Relaxed structures: F-43m GaSb(110) on Immm CsS(101)

3 cells of GaSb(110) on 2 of CsS(101), with [1-1-2] along [010]; the film is strained by −2.0% and −3.0% in the plane and +1.7% along its normal. The learned potential PET-MAD placed the film on the substrate, for up to three pairs of terminations. DFT then relaxed up to 6 Å on each side of the interface, with the rest of the substrate held and the rest of the film rigid, and the same atoms of each slab alone.

The interface (20 Cs, 33 Ga, 20 S and 33 Sb atoms), relaxed in r2SCAN+rVV10:
106
Lattice="4.2618 5.9651 0 -8.349 5.9651 0 0 0 57.6" pbc="T T F"
Cs -6.675 4.771 6.509
Cs -0.369 4.771 6.509
S 1.467 2.15 7.627
S -3.601 3.867 7.613
S 2.705 3.867 7.613
S -0.577 8.115 7.627
Cs -1.696 1.216 8.78
Cs -3.74 7.181 8.78
Cs -4.605 3.295 10.876
Cs 1.7 3.295 10.876
S -1.478 2.35 12.059
S -4.746 6.602 12.059
S 1.559 6.602 12.059
S -3.522 8.315 12.059
Cs -7.921 5.659 13.234
Cs -1.615 5.659 13.234
Cs -2.521 1.801 15.327
Cs -4.564 7.766 15.327
S 0.61 0.858 16.502
S -2.658 5.11 16.502
S 3.648 5.11 16.502
S -1.434 6.823 16.502
Cs -5.832 4.167 17.678
Cs 0.473 4.167 17.678
Cs -0.432 0.309 19.771
Cs -2.476 6.274 19.771
S -0.569 3.618 20.946
S -5.651 5.331 20.946
S 0.655 5.331 20.946
S -2.613 9.583 20.946
Cs -5.768 8.619 21.856
Cs 0.566 8.596 21.911
Cs -6.568 4.692 24.252
Cs -0.258 4.809 24.476
S -5.367 9.685 24.997
S -6.702 8.07 25.063
S 0.401 8.68 25.301
Cs -1.143 0.94 26.491
Cs -3.893 7.058 26.567
S -0.291 7.421 26.837
Sb 1.789 4.24 28.608
Sb -2.332 4.29 28.566
Sb -2.302 10.363 28.565
Ga -0.217 8.723 28.789
Ga -4.392 9.091 29.445
Ga -0.293 3.012 29.475
Ga -6.518 5.548 30.946
Ga -2.284 5.506 30.928
Ga 1.78 5.534 30.956
Sb -0.254 7.161 30.951
Sb -0.319 1.052 31.143
Sb -4.388 7.072 31.088
Sb -2.375 4.137 33.196
Sb 1.829 4.131 33.201
Ga -0.205 8.53 33.202
Sb -2.284 10.1 33.195
Ga -0.283 2.603 33.271
Ga -4.404 8.575 33.258
Sb -0.292 1.129 35.416
Ga -6.543 5.562 35.416
Ga -2.34 5.562 35.416
Ga 1.864 5.562 35.416
Sb -4.437 7.094 35.416
Sb -0.233 7.094 35.416
Ga -0.267 2.579 37.612
Sb -2.364 4.111 37.612
Sb 1.839 4.111 37.612
Ga -4.412 8.544 37.612
Ga -0.209 8.544 37.612
Sb -2.306 10.076 37.612
Sb -0.292 1.129 39.808
Ga -6.543 5.562 39.807
Ga -2.34 5.562 39.807
Ga 1.864 5.562 39.807
Sb -4.437 7.094 39.808
Sb -0.233 7.094 39.808
Ga -0.267 2.579 42.003
Sb -2.364 4.111 42.004
Sb 1.839 4.111 42.004
Ga -4.412 8.544 42.003
Ga -0.209 8.544 42.003
Sb -2.306 10.076 42.004
Sb -0.292 1.129 44.199
Ga -6.543 5.562 44.199
Ga -2.34 5.562 44.199
Ga 1.864 5.562 44.199
Sb -4.437 7.094 44.199
Sb -0.233 7.094 44.199
Ga -0.271 2.595 46.371
Sb -2.368 4.137 46.418
Sb 1.835 4.137 46.418
Ga -4.417 8.56 46.371
Ga -0.213 8.56 46.371
Sb -2.31 10.102 46.418
Sb -0.298 1.119 48.54
Sb -4.443 7.084 48.54
Sb -0.24 7.084 48.54
Ga -6.549 5.53 48.694
Ga -2.345 5.53 48.694
Ga 1.859 5.53 48.694
Ga -0.285 3.047 50.283
Ga -4.43 9.012 50.283
Ga -0.226 9.012 50.283
Sb -2.384 4.344 51.082
Sb 1.82 4.344 51.082
Sb -2.326 10.309 51.082

The strained slab of F-43m GaSb(110) alone (33 Ga and 33 Sb atoms), relaxed in r2SCAN+rVV10:
66
Lattice="4.2618 5.9651 0 -8.349 5.9651 0 0 0 35.84" pbc="T T F"
Sb -2.374 4.354 6.644
Sb 1.83 4.354 6.644
Sb -2.316 10.319 6.644
Ga -0.276 3.047 7.435
Ga -4.421 9.012 7.435
Ga -0.218 9.012 7.435
Ga -6.547 5.528 9.04
Ga -2.343 5.528 9.04
Ga 1.86 5.528 9.04
Sb -0.294 1.119 9.187
Sb -4.439 7.084 9.187
Sb -0.235 7.084 9.187
Sb -2.364 4.14 11.306
Sb 1.84 4.14 11.306
Sb -2.306 10.105 11.306
Ga -0.268 2.597 11.365
Ga -4.413 8.562 11.365
Ga -0.21 8.562 11.365
Sb -0.293 1.13 13.531
Ga -6.545 5.563 13.531
Ga -2.341 5.564 13.531
Ga 1.862 5.564 13.531
Sb -4.439 7.095 13.531
Sb -0.235 7.095 13.531
Ga -0.269 2.581 15.727
Sb -2.366 4.113 15.727
Sb 1.838 4.113 15.727
Ga -4.414 8.546 15.727
Ga -0.21 8.546 15.727
Sb -2.308 10.078 15.727
Sb -0.293 1.13 17.923
Ga -6.545 5.563 17.923
Ga -2.341 5.564 17.923
Ga 1.862 5.564 17.923
Sb -4.439 7.095 17.923
Sb -0.235 7.095 17.923
Ga -0.269 2.581 20.119
Sb -2.366 4.113 20.119
Sb 1.838 4.113 20.119
Ga -4.414 8.546 20.119
Ga -0.21 8.546 20.119
Sb -2.308 10.078 20.119
Sb -0.293 1.13 22.315
Ga -6.545 5.563 22.315
Ga -2.341 5.564 22.315
Ga 1.862 5.564 22.315
Sb -4.439 7.095 22.315
Sb -0.235 7.095 22.315
Ga -0.273 2.597 24.487
Sb -2.37 4.139 24.533
Sb 1.834 4.139 24.533
Ga -4.418 8.562 24.487
Ga -0.215 8.562 24.487
Sb -2.312 10.104 24.533
Sb -0.299 1.121 26.655
Sb -4.445 7.086 26.655
Sb -0.241 7.086 26.655
Ga -6.55 5.532 26.809
Ga -2.347 5.532 26.809
Ga 1.857 5.532 26.809
Ga -0.286 3.049 28.398
Ga -4.432 9.014 28.398
Ga -0.228 9.014 28.398
Sb -2.386 4.346 29.198
Sb 1.818 4.346 29.198
Sb -2.327 10.311 29.198
